Relaxed structures from a DFT study of a free-standing 0.74 nm diameter [110] nanowire of Pt (Fm-3m); 8 atoms per repeat

They can include metastable forms, forms that only their symmetry keeps from distorting, and reference structures, such as a clean host or a free molecule. Many lattices were held, and may come from another functional.

A wire (8 Pt atoms, spin-polarized), relaxed in PBEsol:
8
Lattice="2.7698 0 0 0 17.9 0 0 -8.95 15.5018" pbc="T F F"
Pt 1.385 3.297 5.298
Pt 0 5.615 5.343
Pt 1.385 6.587 7.358
Pt 1.385 1.77 7.458
Pt 0 4.124 7.503
Pt 0 7.014 9.546
Pt 0 2.585 9.628
Pt 1.385 4.809 9.873
